Relaxed surfaces of PbTi3O7 (P21/m)

Miller indices refer to the conventional cell with roughly a = 6.6 Å, b = 3.8 Å, c = 10.8 Å, beta = 98.1°. A slab's termination, or an adsorbate's site, needn't be the most stable one. Unless it was free, the lattice is the bulk crystal's, which may come from another functional.

A (100) slab (56 O, 8 Pb and 24 Ti atoms), relaxed in r2SCAN:
88
Lattice="7.6107 0 0 0 10.7573 0 0 0 27.8343" pbc="T T F"
Pb 4.643 8.722 7.063
Pb 6.615 1.48 7.572
O 3.192 7.084 7.722
O 6.246 7.163 7.745
O 3.242 9.954 8.381
O 6.4 10.202 8.413
O 0.742 2.26 8.817
O 6.618 4.44 8.839
O 4.934 2.22 8.888
O 2.856 4.382 8.887
Ti 0.956 4 9.247
Ti 6.595 6.438 9.234
Ti 4.732 3.964 9.3
Ti 2.87 6.441 9.262
O 0.935 6.003 9.508
O 4.741 5.946 9.771
Ti 2.9 10.018 10.055
Ti 6.669 10.009 10.177
O 2.85 8.069 10.28
O 6.651 8.094 10.274
O 0.964 10.419 10.256
O 2.871 1.293 10.576
O 4.767 10.366 10.585
O 6.669 1.243 10.722
Ti 0.979 1.483 10.879
Ti 4.754 1.466 10.935
O 0.973 3.632 11.02
O 4.729 3.604 11.078
O 2.837 5.747 11.645
O 6.666 5.752 11.637
Ti 0.95 5.413 11.988
Ti 4.748 5.433 11.964
Ti 2.842 7.821 12.229
Ti 6.666 7.8 12.221
O 0.946 7.346 12.274
O 4.757 7.377 12.279
O 2.783 9.603 12.3
O 6.747 9.598 12.281
O 1.011 1.338 12.691
O 4.711 1.383 12.767
O 0.943 4.847 13.624
O 4.764 4.87 13.618
Pb 2.87 2.556 13.924
Pb 6.646 2.558 13.897
Pb 0.965 10.083 13.937
Pb 4.74 10.085 13.911
O 2.847 7.771 14.216
O 6.667 7.794 14.21
O 2.899 0.5 15.067
O 6.599 0.545 15.143
O 4.828 3.038 15.534
O 0.864 3.043 15.553
Ti 0.945 4.841 15.614
Ti 4.769 4.82 15.606
O 2.854 5.264 15.556
O 6.665 5.295 15.56
Ti 6.661 7.228 15.847
Ti 2.863 7.208 15.871
O 0.944 6.889 16.197
O 4.774 6.894 16.189
O 2.881 9.037 16.756
O 6.637 9.009 16.814
Ti 2.856 0.418 16.899
Ti 6.631 0.401 16.955
O 0.942 0.641 17.113
O 2.844 2.275 17.25
O 4.74 0.591 17.258
O 6.646 2.222 17.578
O 0.96 4.547 17.56
O 4.761 4.572 17.555
Ti 0.942 2.632 17.657
Ti 4.711 2.623 17.779
O 2.87 6.695 18.064
O 6.675 6.638 18.326
Ti 2.879 8.677 18.534
Ti 1.015 6.203 18.601
Ti 4.741 6.2 18.572
Ti 6.655 8.641 18.588
O 4.754 8.259 18.947
O 2.677 10.421 18.946
O 0.993 8.201 18.995
O 6.869 10.381 19.017
O 1.211 2.439 19.422
O 4.369 2.687 19.453
O 1.365 5.478 20.089
O 4.419 5.557 20.113
Pb 0.995 0.404 20.263
Pb 2.968 3.919 20.771

A (100) slab (28 O, 4 Pb and 12 Ti atoms), relaxed in r2SCAN:
44
Lattice="3.8053 0 0 0 10.7573 0 0 0 27.4397" pbc="T T F"
O 2.854 0.76 7.01
Ti 0.951 1.039 7.421
O 0.951 2.813 7.599
O 2.854 4.866 8.183
Ti 0.951 4.434 8.491
O 0.951 6.435 8.646
O 2.854 8.488 8.607
Ti 2.854 6.771 8.921
O 0.951 0.49 9.151
O 0.951 3.98 10.191
Pb 0.951 9.161 10.155
Pb 2.854 1.627 10.423
O 2.854 6.849 10.781
O 2.854 10.315 11.498
O 0.951 2.119 12.075
Ti 0.951 3.922 12.121
O 2.854 4.368 12.141
Ti 2.854 6.37 12.501
O 0.951 5.948 12.799
O 2.854 8.096 13.293
Ti 2.854 10.106 13.312
O 0.951 10.422 13.561
O 2.854 1.277 13.878
Ti 0.951 1.593 14.127
O 0.951 3.603 14.147
O 2.854 5.751 14.641
Ti 0.951 5.329 14.939
O 0.951 7.331 15.298
Ti 2.854 7.777 15.319
O 2.854 9.58 15.364
O 0.951 1.385 15.942
O 0.951 4.85 16.658
Pb 0.951 10.072 17.017
O 2.854 7.719 17.249
Pb 2.854 2.539 17.284
O 2.854 0.452 18.289
Ti 0.951 4.928 18.519
O 0.951 3.211 18.832
O 2.854 5.265 18.794
Ti 2.854 7.265 18.949
O 0.951 6.833 19.257
O 2.854 8.886 19.84
Ti 2.854 10.66 20.019
O 0.951 0.182 20.43

A (101) slab (28 O, 4 Pb and 12 Ti atoms), relaxed in r2SCAN:
44
Lattice="3.8053 0 0 0 13.4033 0 0 0 25.9783" pbc="T T F"
O 2.854 6.243 7.228
Pb 0.951 7.769 8.277
O 0.951 4.579 8.448
Ti 2.854 5.006 8.427
O 2.854 2.949 8.726
O 2.854 9.164 8.913
Ti 0.951 2.698 9.212
O 0.951 0.834 9.256
O 2.854 6.192 9.907
O 2.854 12.125 9.865
Ti 0.951 12.614 10.122
Ti 2.854 10.166 10.394
O 0.951 10.571 10.396
O 0.951 3.167 10.921
O 2.854 8.421 11.536
Ti 2.854 6.554 11.669
O 0.951 13.204 11.803
O 0.951 6.318 12.131
Pb 2.854 1.487 12.228
O 2.854 4.604 12.322
O 2.854 10.745 12.473
Ti 0.951 4.219 12.59
Ti 2.854 9.185 13.388
O 0.951 2.658 13.505
O 0.951 8.8 13.657
O 2.854 7.085 13.848
Pb 0.951 11.917 13.75
O 2.854 0.2 14.176
Ti 0.951 6.849 14.309
O 0.951 4.983 14.442
O 2.854 10.237 15.057
O 2.854 2.832 15.583
Ti 0.951 3.237 15.584
Ti 2.854 0.79 15.857
O 0.951 1.278 16.113
O 0.951 7.211 16.071
O 2.854 12.57 16.722
Ti 2.854 10.706 16.766
O 0.951 4.239 17.066
O 0.951 10.454 17.252
O 2.854 8.824 17.531
Ti 0.951 8.397 17.551
Pb 2.854 5.634 17.701
O 0.951 7.16 18.751

A (011) slab (42 O, 6 Pb and 18 Ti atoms), relaxed in r2SCAN:
66
Lattice="6.6079 0 0 -1.5333 11.3071 0 0 0 24.7351" pbc="T T F"
Pb -1.122 10.19 7.44
O 4.145 4.952 7.497
O 1.951 10.998 7.617
O 1.069 0.948 8.025
O 1.599 5.889 7.974
O 5.384 7.318 8.086
Ti 3.692 6.547 8.247
O 4.591 2.148 8.313
Ti 2.847 1.26 8.402
O 2.542 8.168 8.422
Ti 0.607 7.387 8.625
Ti 4.373 3.825 8.937
O 2.41 3.258 8.961
O 0.348 9.26 8.973
Ti 2.245 9.963 9.11
O -0.328 4.06 9.216
O 4.095 10.38 9.25
Ti 1.302 4.665 9.421
Pb 6.333 1.264 9.935
O 3.593 5.729 9.852
O 3.048 0.439 9.971
O 0.598 6.587 10.21
O 4.286 3.551 10.993
Pb 5.292 8.849 11.012
O 2.084 9.613 11.171
O 1.615 4.547 11.392
O -0.518 10.909 11.634
Ti 3.736 5.35 11.788
Ti 2.796 0.021 11.917
O 4.686 0.776 12.067
O 5.343 5.97 12.098
Ti 0.669 6.243 12.205
O 2.637 6.852 12.284
O 2.438 1.894 12.451
Ti 4.405 2.503 12.53
O -0.268 2.775 12.638
O 0.389 7.97 12.668
Ti 2.279 8.725 12.818
Ti 1.338 3.396 12.947
O 4.06 9.144 13.101
O 3.46 4.199 13.343
O 1.457 10.44 13.564
O 0.788 5.195 13.742
Pb 4.857 11.204 13.723
O 4.477 2.158 14.525
Pb 5.349 7.482 14.801
O 2.026 8.307 14.764
O 1.481 3.017 14.883
Ti 3.773 4.081 15.314
O 5.403 4.686 15.519
O -0.554 9.673 15.486
Ti 1.297 10.09 15.625
Ti 0.701 4.921 15.798
O 2.664 5.488 15.774
O 3.194 10.793 15.762
Ti 4.467 1.359 16.11
O 2.532 0.577 16.313
Ti 2.227 7.486 16.333
O 0.483 6.598 16.422
Ti 1.382 2.198 16.488
O 6.298 1.428 16.65
O 4.006 7.798 16.71
O 3.476 2.856 16.761
O 1.59 9.054 17.119
O 0.929 3.794 17.238
Pb 4.663 9.863 17.295

A (010) slab (42 O, 6 Pb and 18 Ti atoms), relaxed in r2SCAN:
66
Lattice="6.6079 0 0 -1.5333 10.6475 0 0 0 24.2133" pbc="T T F"
O 2.473 3.173 7.165
O -0.336 4.099 7.179
O 1.095 0.724 7.288
O 4.632 1.967 7.253
Pb -1.032 9.227 7.305
O 1.964 10.049 7.322
O 3.452 5.485 7.44
O 0.855 6.518 7.403
Ti 2.902 1.153 7.524
Ti 4.414 3.802 7.52
Ti 1.352 4.702 7.493
Pb 6.358 1.606 8.962
O 4.123 9.987 8.994
O 0.378 8.823 9.125
Ti 2.289 9.586 9.093
Ti 3.731 6.067 9.224
O 5.346 6.75 9.214
Ti 0.679 6.982 9.155
O 2.626 7.619 9.249
O 3.093 0.889 9.296
O 4.406 4.028 9.309
O 1.523 4.985 9.297
O 1.025 0.602 11.118
O 3.45 5.53 11.13
O 0.755 6.542 11.121
O 2.124 9.909 11.093
O 2.444 3.03 11.217
Ti 1.346 4.603 11.236
Pb 5.259 9.089 11.158
Ti 2.783 1.09 11.262
O 4.688 1.86 11.299
Ti 4.421 3.632 11.272
O -0.265 3.915 11.262
Ti 0.654 7.016 12.941
O 0.386 8.788 12.914
Ti 3.728 6.045 12.978
O 5.34 6.732 12.951
O 2.631 7.617 12.997
Ti 2.292 9.558 12.952
O 2.951 0.739 13.12
Pb -0.184 1.559 13.055
O 4.32 4.106 13.092
O 1.625 5.117 13.083
O 4.05 10.046 13.096
O 3.552 5.662 14.917
O 0.669 6.62 14.904
O 1.981 9.758 14.917
O 2.449 3.028 14.964
O -0.272 3.898 15
Ti 1.344 4.581 14.99
Ti 2.786 1.061 15.121
O 4.696 1.824 15.088
Ti 4.395 3.665 15.058
O 0.952 0.661 15.219
Pb -1.284 9.041 15.251
Ti 3.723 5.946 16.72
Ti 0.661 6.845 16.693
Ti 2.173 9.495 16.689
O 4.219 4.129 16.81
O 1.623 5.162 16.773
O 3.11 0.599 16.891
Pb 6.106 1.421 16.908
O 3.979 9.924 16.926
O 5.411 6.549 17.034
O 2.602 7.474 17.048
O 0.443 8.68 16.96
